Relaxed crystal structures

RhIr3 (Pm-3m), relaxed in r2SCAN:
{"group": "Pm-3m", "cell": {"a": 3.832}, "sites": [["Rh", "1a", 0, 0, 0], ["Ir", "3c", 0, 0.5, 0.5]]}

Ir3Zn (P-6m2), relaxed in r2SCAN:
{"group": "P-6m2", "cell": {"a": 2.731, "c": 8.691}, "sites": [["Zn", "1a", 0, 0, 0], ["Ir", "1b", 0, 0, 0.5], ["Ir", "2h", "1/3", "2/3", 0.2457]]}

Ir3Zn (I4/mmm), relaxed in r2SCAN:
{"group": "I4/mmm", "cell": {"a": 3.839, "c": 7.585}, "sites": [["Zn", "2a", 0, 0, 0], ["Ir", "2b", 0, 0, 0.5], ["Ir", "4d", 0, 0.5, 0.25]]}

MgIr3 (I4/mmm), relaxed in r2SCAN:
{"group": "I4/mmm", "cell": {"a": 3.862, "c": 7.721}, "sites": [["Mg", "2a", 0, 0, 0], ["Ir", "2b", 0, 0, 0.5], ["Ir", "4d", 0, 0.5, 0.25]]}
